Relaxed surfaces of Fe12CN2 (P312)

Miller indices refer to the conventional cell with roughly a = 4.7 Å, c = 8.7 Å. A slab's termination, or an adsorbate's site, needn't be the most stable one. Unless it was free, the lattice is the bulk crystal's, which may come from another functional.

A (0001) slab (4 C, 48 Fe and 8 N atoms, net moment 126.5 μB), relaxed in r2SCAN with the first 32 atoms held:
60
Lattice="4.5889 0 0 0 7.9482 0 0 0 31.8383" pbc="T T F"
N 2.294 1.325 11.55
N 0 5.299 11.55
Fe 3.884 1.341 12.674
Fe 1.485 2.693 12.674
Fe 3.808 3.914 12.674
Fe 1.59 5.315 12.674
Fe 3.78 6.667 12.674
Fe 1.514 7.888 12.674
Fe 0.705 1.341 14.796
Fe 3.104 2.693 14.796
Fe 0.781 3.914 14.796
Fe 2.999 5.315 14.796
Fe 0.809 6.667 14.796
Fe 3.075 7.888 14.796
N 2.294 1.325 15.919
N 0 5.299 15.919
Fe 1.463 0.006 17.056
Fe 3.853 1.264 17.056
Fe 1.568 2.705 17.056
Fe 3.757 3.98 17.056
Fe 1.558 5.238 17.056
Fe 3.862 6.679 17.056
C 0 2.649 18.159
C 2.294 6.624 18.159
Fe 3.126 0.006 19.262
Fe 0.736 1.264 19.262
Fe 3.021 2.705 19.262
Fe 0.832 3.98 19.262
Fe 3.031 5.238 19.262
Fe 0.726 6.679 19.262
N 2.294 1.325 20.399
N 0 5.299 20.399
N 0.064 5.308 7.3
Fe 3.738 1.237 8.224
Fe 3.767 4.054 8.232
Fe 1.506 0.119 8.298
Fe 1.636 2.584 8.286
Fe 1.552 5.156 8.319
Fe 3.966 6.66 8.276
C 4.56 2.648 9.184
C 2.339 6.616 9.186
Fe 0.722 1.27 10.401
Fe 3.008 2.682 10.364
Fe 0.807 3.953 10.412
Fe 3.035 5.234 10.397
Fe 0.767 6.669 10.41
Fe 3.132 7.947 10.408
Fe 3.87 1.284 21.546
Fe 1.441 2.702 21.464
Fe 3.793 3.919 21.491
Fe 1.573 5.243 21.5
Fe 3.825 6.657 21.528
Fe 1.575 7.86 21.523
Fe 0.439 4.484 23.504
Fe 2.756 5.795 23.543
Fe 0.47 7.077 23.543
Fe 2.818 0.393 23.644
Fe 0.465 1.8 23.624
Fe 2.756 3.18 23.566
N 2.057 1.81 24.506

A (0001) slab (2 C, 24 Fe and 4 N atoms, net moment 62.6 μB), relaxed in r2SCAN with the first 15 atoms held:
30
Lattice="4.5889 0 0 -2.2945 3.9741 0 0 0 30.7149" pbc="T T F"
N 2.294 1.325 11.55
Fe -0.705 1.341 12.674
Fe 1.485 2.693 12.674
Fe -0.781 3.914 12.674
Fe 0.705 1.341 14.796
Fe -1.485 2.693 14.796
Fe 0.781 3.914 14.796
N 2.294 1.325 15.919
Fe 1.463 0.006 17.056
Fe 3.853 1.264 17.056
Fe 1.568 2.705 17.056
C 0 2.649 18.159
Fe 3.126 0.006 19.262
Fe 0.736 1.264 19.262
Fe 3.021 2.705 19.262
N 2.294 1.325 7.316
Fe 1.462 0.09 8.301
Fe 3.78 1.221 8.301
Fe 1.641 2.663 8.301
C 0 2.649 9.186
Fe 3.119 0.002 10.389
Fe 0.736 1.272 10.389
Fe 3.027 2.701 10.389
N 2.294 1.325 20.38
Fe -0.707 1.342 21.488
Fe 1.486 2.691 21.488
Fe -0.779 3.915 21.488
Fe 3.036 0.017 23.557
Fe 0.791 1.337 23.557
Fe 3.056 2.62 23.557

A (2-1-12) slab (6 C, 72 Fe and 12 N atoms, net moment 195.2 μB), relaxed in r2SCAN with the first 30 atoms held:
90
Lattice="7.9482 0 0 0 9.9682 0 0 0 25.5704" pbc="T T F"
Fe 0.006 4.091 11.144
Fe 2.705 4.042 11.237
Fe 5.238 4.047 11.229
Fe 3.914 9.088 11.208
Fe 6.667 9.102 11.183
Fe 1.341 9.053 11.276
N 1.325 2.698 11.359
N 5.299 7.732 11.384
Fe 7.888 1.342 11.534
Fe 5.315 1.377 11.467
Fe 1.264 6.383 11.514
Fe 6.679 6.388 11.505
Fe 2.693 1.328 11.56
Fe 3.98 6.339 11.599
C 6.624 4.687 12.39
Fe 3.98 3.035 13.181
Fe 2.693 8.045 13.22
Fe 7.888 8.032 13.245
Fe 1.264 2.991 13.265
Fe 6.679 2.986 13.274
Fe 5.315 7.997 13.313
N 5.299 1.642 13.395
N 1.325 6.675 13.421
Fe 1.341 0.32 13.504
Fe 2.705 5.331 13.542
Fe 3.914 0.285 13.571
Fe 6.667 0.272 13.597
Fe 0.006 5.283 13.636
Fe 5.238 5.327 13.551
C 2.649 3.631 14.427
N 1.199 4.87 7.016
N 5.037 9.959 7.055
Fe 2.446 6.335 7.205
Fe 7.897 6.275 7.152
Fe 3.61 1.315 7.333
Fe 6.297 1.384 7.33
Fe 0.93 1.306 7.384
Fe 5.146 3.589 7.38
Fe 4.829 6.309 7.363
Fe 1.135 8.517 7.426
Fe 3.775 8.56 7.423
Fe 2.524 3.576 7.533
Fe 7.799 3.576 7.51
Fe 6.458 8.695 7.465
C 6.473 6.919 8.128
Fe 3.854 5.056 9.125
Fe 6.536 5.204 9.112
Fe 5.073 0.115 9.244
Fe 7.719 0.134 9.214
Fe 2.507 0.203 9.169
Fe 1.182 5.137 9.175
Fe 1.398 2.471 9.43
Fe 6.715 2.468 9.447
N 5.267 3.783 9.35
Fe 2.739 7.453 9.391
N 1.241 8.758 9.382
Fe 3.969 2.367 9.499
Fe 7.887 7.381 9.483
Fe 5.25 7.505 9.499
C 2.608 5.757 10.349
Fe 7.9 1.972 15.247
Fe 5.255 1.886 15.277
Fe 1.378 6.918 15.336
Fe 6.703 6.926 15.329
Fe 3.968 7.021 15.271
N 1.254 0.605 15.436
Fe 2.777 1.926 15.431
N 5.266 5.6 15.431
Fe 7.72 9.236 15.547
Fe 1.233 4.244 15.604
Fe 2.528 9.17 15.623
Fe 5.073 9.289 15.554
Fe 6.561 4.205 15.655
Fe 3.88 4.315 15.672
C 6.538 2.483 16.591
Fe 2.543 5.852 17.208
Fe 6.485 0.703 17.274
Fe 1.129 0.759 17.342
Fe 7.807 5.785 17.255
Fe 4.902 3.081 17.417
Fe 5.153 5.791 17.413
Fe 0.937 8.082 17.396
Fe 3.804 0.835 17.498
Fe 0.05 3.082 17.54
Fe 6.325 7.984 17.467
Fe 3.656 8.079 17.459
Fe 2.54 3.107 17.693
N 1.273 4.521 17.724
N 5.088 9.405 17.711
C 2.353 1.49 18.46

A (10-12) slab (4 C, 48 Fe and 8 N atoms, net moment 127.8 μB), relaxed in r2SCAN with the first 26 atoms held:
60
Lattice="4.5889 0 0 0 11.8946 0 0 0 25.4322" pbc="T T F"
Fe 0.705 11.561 10.479
Fe 3.031 5.593 10.564
Fe 1.568 2.259 10.975
Fe 3.78 8.23 11.011
N 2.294 0.491 11.242
N 0 6.48 11.279
Fe 0.832 4.752 11.5
Fe 3.075 10.624 11.522
C 0 3.043 11.753
Fe 3.853 1.296 12.047
Fe 1.59 7.326 12.017
Fe 3.021 3.9 12.449
Fe 0.809 9.809 12.43
Fe 1.463 0.456 12.983
Fe 3.808 6.39 13.06
Fe 2.999 8.905 13.435
Fe 0.736 2.937 13.521
Fe 3.862 11.498 13.932
Fe 1.485 5.574 13.968
N 2.294 3.824 14.236
N 0 9.73 14.198
Fe 3.126 2.096 14.457
Fe 0.781 7.969 14.478
C 2.294 0.387 14.71
Fe 3.884 4.671 14.974
Fe 1.558 10.535 15.004
Fe 1.111 6.099 7.252
Fe 4.109 11.693 7.549
Fe 3.037 2.229 7.807
Fe 0.771 8.383 7.845
N 0.086 3.124 8.092
Fe 3.901 4.808 8.167
N 2.447 9.159 8.178
Fe 1.697 10.906 8.28
Fe 3.146 7.43 8.448
Fe 0.838 1.459 8.598
C 2.343 5.706 8.652
Fe 1.59 3.956 8.987
Fe 3.945 9.906 9.148
Fe 3.097 0.614 9.547
Fe 0.792 6.54 9.542
Fe 3.845 3.101 10.011
Fe 1.61 9.019 10.138
Fe 2.924 7.202 15.336
Fe 0.71 1.216 15.409
Fe 1.494 3.705 15.941
Fe 3.727 9.623 15.9
Fe 0.567 6.344 16.368
Fe 2.967 0.393 16.494
Fe 3.721 2.838 16.874
Fe 1.358 8.761 16.957
Fe 2.849 5.325 17.197
N 4.495 1.139 17.324
N 2.098 7.069 17.26
Fe 0.586 11.272 17.274
Fe 1.514 2.033 17.659
Fe 3.683 7.913 17.671
Fe 0.419 4.496 17.917
C 4.538 9.604 17.878
Fe 2.769 10.397 17.939

A (10-10) slab (3 C, 36 Fe and 6 N atoms, net moment 97.2 μB), relaxed in r2SCAN with the first 15 atoms held:
45
Lattice="4.5889 0 0 0 8.8491 0 0 0 24.8041" pbc="T T F"
Fe 0.832 1.103 11.044
Fe 3.757 7.746 11.044
Fe 3.808 3.363 11.11
Fe 0.781 5.486 11.11
Fe 3.021 1.103 12.319
Fe 1.485 3.363 12.331
Fe 3.104 5.486 12.331
Fe 1.568 7.746 12.319
C 0 0 12.374
N 2.294 2.24 13.699
Fe 3.884 3.363 13.683
Fe 0.705 5.486 13.683
N 2.294 6.609 13.699
Fe 0.736 1.103 13.76
Fe 3.853 7.746 13.76
Fe 3.276 1.37 7.124
Fe 1.313 7.479 7.124
Fe 1.505 3.373 7.276
Fe 3.083 5.476 7.276
C 2.294 0 8.039
Fe 0.832 1.191 8.325
Fe 3.757 7.658 8.325
Fe 3.741 3.345 8.391
Fe 0.848 5.504 8.391
Fe 3.059 1.012 9.693
N 0.001 2.23 9.724
N 4.588 6.619 9.724
Fe 1.53 7.837 9.693
Fe 1.581 3.37 9.767
Fe 3.008 5.479 9.767
Fe 3.143 1.066 15.024
Fe 1.446 7.783 15.024
Fe 1.546 3.36 15.051
Fe 3.043 5.489 15.051
Fe 3.842 3.381 16.347
Fe 0.747 5.468 16.347
Fe 0.781 1.128 16.391
Fe 3.808 7.722 16.391
C 2.294 0 16.477
Fe 1.611 3.326 17.42
Fe 2.978 5.523 17.42
Fe 3.2 1.306 17.522
Fe 1.389 7.543 17.522
N 0.096 2.325 17.73
N 4.493 6.525 17.73

A (11-22) slab (6 C, 72 Fe and 12 N atoms, net moment 194.2 μB), relaxed in r2SCAN with the first 30 atoms held:
90
Lattice="7.9482 0 0 0 9.9682 0 0 0 25.5863" pbc="T T F"
Fe 6.667 4.726 11.145
Fe 0.006 9.663 11.144
Fe 3.914 4.739 11.17
Fe 1.341 4.774 11.238
Fe 2.705 9.711 11.237
Fe 5.238 9.707 11.229
C 6.624 1.056 11.375
Fe 2.705 2.37 11.512
Fe 5.238 2.374 11.52
Fe 1.341 7.307 11.511
Fe 0.006 2.418 11.605
Fe 3.914 7.342 11.579
Fe 6.667 7.355 11.604
N 5.299 4.101 12.38
N 1.325 9.036 12.406
Fe 3.98 0.751 13.181
Fe 2.693 5.782 13.181
Fe 7.888 5.795 13.207
Fe 1.264 0.795 13.265
Fe 6.679 0.799 13.274
Fe 5.315 5.83 13.274
C 2.649 2.113 13.411
Fe 6.679 3.426 13.549
Fe 5.315 8.363 13.548
Fe 1.264 3.43 13.557
Fe 3.98 3.474 13.642
Fe 2.693 8.411 13.641
Fe 7.888 8.398 13.616
N 5.299 0.124 14.443
N 1.325 5.157 14.417
C 6.581 8.804 6.997
Fe 1.408 2.512 7.116
Fe 5.331 7.369 7.176
Fe 3.777 2.566 7.329
Fe 2.617 0.293 7.435
Fe 6.979 2.449 7.363
Fe 2.972 7.441 7.413
Fe 7.78 7.394 7.364
Fe 0.028 0.133 7.48
Fe 5.257 0.107 7.485
Fe 1.4 5.027 7.561
Fe 4.051 5.176 7.679
Fe 6.664 5.154 7.674
N 5.326 1.897 8.141
N 1.367 6.831 8.218
Fe 0.033 3.659 9.141
Fe 4.02 8.676 9.125
Fe 2.702 3.618 9.169
Fe 5.368 3.62 9.195
Fe 1.322 8.565 9.165
Fe 6.702 8.709 9.158
C 2.604 9.957 9.342
Fe 1.167 1.304 9.371
Fe 5.33 6.318 9.434
Fe 3.982 1.312 9.54
Fe 6.6 1.268 9.501
Fe 0.013 6.243 9.61
Fe 2.687 6.256 9.618
N 1.333 3.01 10.369
N 5.32 8.006 10.374
Fe 0.013 1.839 15.244
Fe 6.633 6.889 15.186
Fe 2.647 1.886 15.284
Fe 3.911 6.932 15.252
Fe 1.265 6.835 15.413
Fe 5.168 1.825 15.451
C 6.578 3.17 15.468
Fe 0.053 4.438 15.65
Fe 2.708 4.41 15.632
Fe 5.282 4.561 15.647
Fe 1.44 9.43 15.633
Fe 6.673 9.478 15.632
Fe 4.021 9.432 15.679
N 1.361 1.235 16.63
N 5.34 6.303 16.588
Fe 1.295 3.042 17.248
Fe 5.399 8.108 17.239
Fe 0.086 7.985 17.324
Fe 7.722 0.596 17.413
Fe 3.015 0.728 17.414
Fe 6.638 3.043 17.399
Fe 4.006 3.069 17.424
Fe 6.973 5.684 17.37
Fe 3.784 5.778 17.421
Fe 2.743 8.088 17.408
Fe 5.36 0.707 17.74
Fe 1.355 5.731 17.74
C 2.589 4.322 17.764
N 1.399 7.361 18.434
N 5.34 2.37 18.476

A (11-21) slab (5 C, 60 Fe and 10 N atoms, net moment 157.4 μB), relaxed in r2SCAN:
75
Lattice="7.9482 0 0 -3.9741 9.1418 0 0 0 24.4137" pbc="T T F"
N 5.304 1.836 7.157
Fe -2.758 7.549 7.41
C -1.427 8.918 7.441
Fe 2.791 7.654 7.542
Fe -0.222 7.491 7.576
Fe 1.287 5.188 7.698
Fe -1.353 5.321 7.668
Fe 3.947 5.38 7.736
Fe 3.905 1.013 7.985
Fe 6.585 1.019 8.119
Fe 5.263 3.303 8.196
Fe 1.282 0.933 8.269
Fe 2.728 3.304 8.432
N 1.296 6.905 8.449
Fe -0.099 3.337 8.485
N 1.327 2.464 9.361
Fe 3.977 8.279 9.507
Fe -1.34 8.361 9.51
Fe 5.326 5.971 9.606
Fe 1.183 8.452 9.631
Fe 0.021 6.017 9.783
Fe 2.634 6.074 9.791
C 6.669 0.474 9.96
Fe 2.875 1.628 10.318
Fe 5.372 1.816 10.279
Fe -1.285 4.09 10.425
Fe 3.981 4.094 10.376
Fe 0.051 1.706 10.648
Fe 1.364 4.055 10.558
N -2.64 7.541 10.689
N 5.323 3.252 11.498
Fe 1.336 6.636 11.81
Fe -1.277 6.721 11.823
Fe 3.989 6.73 11.85
Fe 0.026 8.925 11.806
Fe 2.671 8.984 11.775
Fe -2.597 9.067 11.77
C 2.756 1.152 12.207
Fe 1.378 2.378 12.644
Fe 4 2.52 12.608
Fe 6.645 2.462 12.639
Fe 0.015 4.715 12.564
Fe 2.697 4.725 12.591
Fe 5.31 4.809 12.603
N 1.349 8.193 12.915
N 1.334 3.904 13.724
Fe 0.051 0.598 13.766
Fe -2.611 7.39 13.856
Fe 0.007 7.351 14.038
Fe 2.689 7.355 13.989
Fe 5.372 0.488 14.134
Fe 2.875 0.675 14.096
C 6.669 1.83 14.453
Fe -1.341 5.371 14.622
Fe 3.995 5.428 14.631
Fe 5.157 2.993 14.782
Fe 1.351 5.474 14.808
Fe 2.634 3.084 14.903
Fe 0.003 3.166 14.907
N -2.647 8.982 15.053
Fe 3.875 8.109 15.929
N 5.27 4.54 15.965
Fe -1.246 8.141 15.981
Fe 1.282 1.371 16.145
Fe 1.289 8.142 16.217
Fe 6.585 1.284 16.295
Fe 3.905 1.29 16.428
Fe -0.027 6.065 16.677
Fe 2.621 6.124 16.746
Fe -2.687 6.257 16.715
Fe 3.752 3.954 16.838
Fe -1.183 3.791 16.871
C 2.548 2.528 16.972
Fe 1.216 3.896 17.003
N 5.304 0.468 17.257

A (10-11) slab (3 C, 36 Fe and 6 N atoms, net moment 97.1 μB), relaxed in r2SCAN with the first 17 atoms held:
45
Lattice="4.5889 0 0 2.2945 9.7006 0 0 0 24.7721" pbc="T T F"
Fe 5.37 3.351 10.451
Fe 1.485 0.915 10.695
Fe 3.031 7.968 11.073
Fe 3.757 5.441 11.317
N 4.589 9.03 11.484
Fe 3.104 2.851 11.565
Fe 3.884 0.362 11.929
Fe 5.421 7.453 12.221
Fe 1.568 4.918 12.481
Fe 0.705 2.297 12.798
C 4.589 5.902 12.983
Fe 3.808 9.488 13.207
N 2.294 3.315 13.273
Fe 3.021 6.93 13.384
Fe 3.853 4.328 13.795
Fe 3.075 1.723 14.077
Fe 6.074 8.988 14.321
Fe 3.586 2.717 7.341
Fe 2.881 0.113 7.739
N 4.511 1.056 7.66
Fe 5.69 7.35 7.746
Fe 5.564 4.411 8.023
Fe 1.401 2.041 8.341
Fe 2.958 9.219 8.542
Fe 3.861 6.583 8.982
Fe 3.056 3.986 9.212
C 2.303 7.576 9.24
Fe 3.734 1.495 9.619
N 4.626 4.982 9.618
Fe 5.303 8.545 9.802
Fe 1.563 6.034 10.158
Fe 5.28 6.378 14.657
Fe 1.432 3.76 14.92
Fe 0.702 1.211 15.13
N 2.245 7.34 15.156
Fe 3.779 8.363 15.548
Fe 2.961 5.682 15.792
Fe 3.739 3.167 16.199
Fe 2.973 0.639 16.378
Fe 5.17 5.128 16.705
Fe 5.823 7.924 16.719
C 2.306 4.257 16.804
N 4.479 1.606 17.046
Fe 1.454 2.598 17.072
Fe 3.088 9.662 17.376

A (10-13) slab (5 C, 60 Fe and 10 N atoms, net moment 161.3 μB), relaxed in r2SCAN with the first 29 atoms held:
75
Lattice="4.5889 0 0 2.2945 14.8475 0 0 0 25.7236" pbc="T T F"
C 2.294 4.21 10.695
Fe 3.126 5.936 10.788
N 2.294 7.673 10.915
Fe 1.485 9.441 11.001
Fe 2.999 12.812 11.143
Fe 3.757 1.43 11.385
Fe 5.315 4.912 11.548
Fe 3.884 8.356 11.807
Fe 5.37 11.686 11.978
Fe 1.568 0.406 12.146
N 4.589 13.468 12.055
Fe 3.031 3.755 12.406
Fe 1.514 7.23 12.643
Fe 3.104 10.706 12.705
Fe 6.147 14.097 13.004
C 4.589 1.019 13.064
Fe 0.832 2.745 13.156
N 4.589 4.482 13.284
Fe 3.78 6.25 13.37
Fe 5.293 9.621 13.511
Fe 3.757 13.087 13.754
Fe 3.021 1.721 13.916
Fe 1.59 5.165 14.176
Fe 3.075 8.495 14.347
N 2.294 10.277 14.423
Fe 6.157 12.063 14.514
Fe 0.736 0.564 14.775
Fe 3.808 4.039 15.011
Fe 5.398 7.515 15.074
N 2.56 5.062 7.311
Fe 3.123 3.285 7.443
Fe 4.025 14.661 7.483
Fe 1.668 6.686 7.676
Fe 2.963 10.104 8.04
Fe 1.003 2.215 8.134
C 4.586 7.434 8.17
Fe 6.3 13.628 8.163
Fe 3.964 5.668 8.404
N 4.664 10.844 8.376
Fe 5.34 9.112 8.534
Fe 3.876 12.545 8.718
Fe 3.139 1.176 8.781
Fe 1.531 4.542 8.925
Fe 3.094 8.032 9.188
Fe 6.169 11.481 9.439
Fe 0.819 0.059 9.683
N 4.648 1.808 9.737
Fe 3.861 3.566 9.8
Fe 5.375 6.96 10.023
Fe 3.848 10.453 10.318
Fe 5.323 13.931 10.342
Fe 1.575 2.463 10.698
C 4.548 12.691 15.42
Fe 3.821 10.912 15.475
Fe 5.437 14.391 15.544
N 2.291 1.301 15.63
Fe 1.493 3.074 15.745
Fe 3.08 6.352 15.78
Fe 6.003 9.87 16.063
Fe 3.04 13.394 16.414
Fe 3.876 1.849 16.552
Fe 0.906 5.342 16.868
N 4.446 6.987 17.031
Fe 3.644 8.737 16.951
Fe 5.24 12.293 17.134
Fe 1.443 0.874 17.288
Fe 3.23 4.037 17.333
Fe 1.389 7.857 17.551
Fe 2.825 11.227 17.788
C 2.227 9.471 18.016
Fe 6.198 14.705 17.978
Fe 0.912 3.2 18.072
N 2.125 12.917 18.105
Fe 3.027 6.217 18.161
Fe 5.02 10.17 18.23

A (2-1-11) slab (5 C, 60 Fe and 10 N atoms, net moment 162.5 μB), relaxed in r2SCAN:
75
Lattice="7.9482 0 0 3.9741 9.1418 0 0 0 25.1879" pbc="T T F"
Fe 7.562 6.38 7.353
Fe 10.434 6.794 7.391
Fe 4.928 6.925 7.404
N 9.155 5.368 7.561
C 6.529 7.874 7.824
Fe 1.357 2.093 8.238
Fe 5.393 4.448 8.169
N 5.357 0.832 8.255
Fe 4.049 2.244 8.268
Fe 6.671 2.197 8.253
Fe 2.651 4.293 8.375
Fe 7.995 4.186 8.518
Fe 7.998 8.698 8.854
Fe 10.647 8.712 8.929
Fe 5.443 8.84 9.008
Fe 3.882 6.273 9.389
Fe 9.133 6.423 9.382
Fe 6.543 6.491 9.483
N 5.266 5.109 10.012
Fe 2.75 1.647 10.259
Fe 5.379 1.561 10.316
Fe 7.997 1.709 10.264
C 10.562 7.363 10.303
Fe 4.01 3.726 10.52
Fe 9.362 3.829 10.478
Fe 6.646 3.829 10.591
N 1.373 0.352 10.782
Fe 9.185 8.335 11.226
Fe 6.712 8.223 11.278
Fe 3.979 8.274 11.331
Fe 7.945 5.845 11.567
Fe 5.187 5.922 11.721
Fe 2.618 6.004 11.673
N 9.31 4.642 12.216
Fe 1.407 1.197 12.526
Fe 6.718 1.18 12.462
Fe 4.033 1.263 12.477
C 6.638 6.838 12.594
Fe 5.382 3.337 12.662
Fe 8.007 3.272 12.711
Fe 2.744 3.354 12.726
N 9.31 9.035 12.972
Fe 10.566 7.672 13.515
Fe 5.187 7.755 13.466
Fe 7.945 7.831 13.621
Fe 3.979 5.403 13.857
Fe 6.712 5.454 13.91
Fe 9.185 5.341 13.962
N 5.347 4.182 14.406
Fe 2.672 0.706 14.597
Fe 5.388 0.706 14.71
Fe 7.984 0.808 14.668
Fe 4.023 2.826 14.924
Fe 6.724 2.888 14.929
Fe 1.405 2.974 14.872
C 10.562 6.313 14.885
N 5.266 8.568 15.176
Fe 6.543 7.185 15.705
Fe 9.133 7.254 15.806
Fe 3.882 7.403 15.799
Fe 5.443 4.837 16.18
Fe 2.699 4.965 16.258
Fe 7.998 4.979 16.334
Fe 4.021 0.348 16.67
Fe 6.625 0.241 16.813
Fe 2.697 2.338 16.935
Fe 8.024 2.29 16.92
N 9.331 3.703 16.933
Fe 1.419 0.087 17.019
Fe 5.331 2.442 16.95
C 6.529 5.802 17.363
N 9.155 8.309 17.627
Fe 4.928 6.752 17.784
Fe 10.434 6.882 17.797
Fe 7.562 7.296 17.834

A (11-23) slab (6 C, 72 Fe and 12 N atoms, net moment 193.4 μB), relaxed in r2SCAN with the first 34 atoms held:
90
Lattice="7.9482 0 0 -3.9741 11.2111 0 0 0 24.6319" pbc="T T F"
N 1.325 3.177 10.318
Fe 1.341 7.58 10.692
Fe -1.281 4.975 10.8
Fe 3.914 4.993 10.823
Fe -1.281 7.644 10.775
Fe 3.914 7.627 10.752
Fe 1.341 5.04 10.883
N 1.325 9.443 11.257
Fe 2.705 2.725 11.589
Fe 5.238 2.731 11.597
Fe 0.006 0.028 11.714
C 6.624 1.409 11.693
Fe 0.006 2.79 11.673
Fe 2.705 0.092 11.797
Fe 5.238 0.086 11.789
N 5.299 4.586 12.129
Fe -2.633 8.989 12.503
Fe -0.06 6.402 12.634
Fe 2.693 6.384 12.611
Fe -0.06 9.035 12.563
Fe 2.693 9.053 12.586
Fe 5.315 6.448 12.694
N -2.649 10.852 13.068
Fe -1.27 4.134 13.4
Fe 1.264 4.14 13.408
Fe 3.98 1.436 13.525
C 2.649 2.817 13.504
Fe 3.98 4.199 13.484
Fe 1.264 1.495 13.6
Fe 6.679 1.501 13.608
N 1.325 5.994 13.94
Fe 1.341 10.398 14.314
Fe 3.914 10.444 14.374
Fe -1.281 10.462 14.397
Fe 1.358 2.118 7.246
Fe 1.445 4.745 7.181
Fe 6.948 2.033 7.509
Fe 3.714 2.129 7.483
Fe -1.261 4.715 7.502
Fe 4.02 4.747 7.535
N 1.342 6.563 7.586
C 2.569 9.714 7.761
Fe 1.341 8.323 8.049
Fe 3.982 11.042 8.04
Fe -1.393 11.159 7.954
Fe 1.205 10.979 8.07
Fe 3.848 8.434 8.315
N 5.298 1.636 8.383
Fe -1.05 8.51 8.358
Fe 0.015 6.273 8.94
Fe 0.009 3.582 9.035
Fe 5.356 6.197 9.008
Fe 2.697 6.282 8.95
Fe 5.341 3.501 9.108
Fe 2.665 3.582 9.06
N -2.622 8.055 9.376
Fe 1.192 1.343 9.655
Fe 6.609 1.273 9.81
Fe 3.968 1.319 9.869
Fe 0.013 9.871 9.925
Fe 2.649 9.909 9.903
C -1.386 11.207 9.882
Fe -2.707 9.871 9.983
Fe -1.34 7.867 14.358
Fe 3.859 7.865 14.453
Fe 1.227 7.845 14.595
N 5.296 1.064 14.985
Fe 2.677 5.568 15.2
Fe 5.324 5.635 15.222
C -1.327 4.208 15.324
Fe 0.054 5.537 15.266
Fe -0.005 2.839 15.448
Fe 2.677 2.871 15.437
Fe 5.281 2.909 15.392
N -2.611 7.517 15.837
Fe 6.871 0.648 15.964
Fe 3.736 0.653 15.968
Fe -2.586 9.392 16.193
Fe 1.325 0.728 16.257
Fe 0.083 9.328 16.319
Fe 2.74 9.348 16.348
Fe -0.977 7.106 16.718
N 1.334 2.532 16.77
Fe 4.01 4.44 16.823
Fe 3.834 7.068 16.808
Fe 1.319 4.354 17.088
Fe 1.363 7.108 17.067
Fe -1.198 4.662 17.163
C 2.603 5.713 17.336
N 1.401 8.823 17.491

A (11-20) slab (5 C, 60 Fe and 10 N atoms, net moment 158.4 μB), relaxed in r2SCAN with the first 30 atoms held:
75
Lattice="7.9482 0 0 0 8.8491 0 0 0 25.6123" pbc="T T F"
Fe 2.693 3.363 10.85
Fe 0.006 7.746 10.827
Fe 7.888 3.363 10.878
Fe 2.705 7.746 10.932
Fe 5.238 7.746 10.923
Fe 5.315 3.363 10.954
C 6.624 0 11.659
N 1.325 2.24 11.659
N 1.325 6.609 11.659
Fe 2.705 1.103 12.385
Fe 5.238 1.103 12.395
Fe 5.315 5.486 12.363
Fe 7.888 5.486 12.44
Fe 0.006 1.103 12.491
Fe 2.693 5.486 12.468
Fe 6.667 3.363 13.144
Fe 3.98 7.746 13.122
Fe 1.341 3.363 13.249
Fe 3.914 3.363 13.173
Fe 1.264 7.746 13.217
Fe 6.679 7.746 13.227
C 2.649 0 13.953
N 5.299 2.24 13.953
N 5.299 6.609 13.953
Fe 1.264 1.103 14.69
Fe 6.679 1.103 14.68
Fe 1.341 5.486 14.658
Fe 3.914 5.486 14.734
Fe 3.98 1.103 14.785
Fe 6.667 5.486 14.763
N 1.251 1.981 7.106
Fe 2.612 1.081 7.811
Fe 5.198 0.811 7.918
Fe 7.896 0.978 7.892
Fe 5.24 5.166 8.133
Fe 2.622 5.4 8.141
Fe 7.934 5.41 8.135
Fe 1.279 3.267 8.408
Fe 1.203 7.626 8.64
Fe 3.927 7.607 8.554
Fe 6.669 7.778 8.623
Fe 3.811 3.142 8.685
Fe 6.707 3.211 8.654
N 5.294 2.171 9.324
N 5.305 6.627 9.334
C 2.62 8.749 9.267
Fe 1.296 1.11 10.069
Fe 6.703 1.089 10.1
Fe 1.334 5.431 10.14
Fe 3.981 0.985 10.165
Fe 6.661 5.512 10.24
Fe 3.948 5.486 10.258
Fe 2.681 3.337 15.376
Fe 7.921 3.344 15.355
Fe -0.001 7.847 15.418
Fe 5.303 3.438 15.457
Fe 5.247 7.709 15.574
Fe 2.761 7.8 15.556
C 6.598 0.064 16.327
N 1.352 2.213 16.283
N 1.31 6.686 16.271
Fe 7.796 5.671 16.906
Fe 5.151 1.158 16.952
Fe 7.935 1.16 17.035
Fe 2.751 5.677 16.965
Fe 2.71 1.155 17.103
Fe 5.248 5.598 17.216
Fe 6.602 3.411 17.445
Fe 3.976 3.459 17.467
Fe 1.25 3.694 17.471
Fe 1.249 7.913 17.719
Fe 6.631 7.715 17.791
Fe 3.955 7.865 17.87
C 2.545 0.027 18.497
N 5.278 6.848 18.554
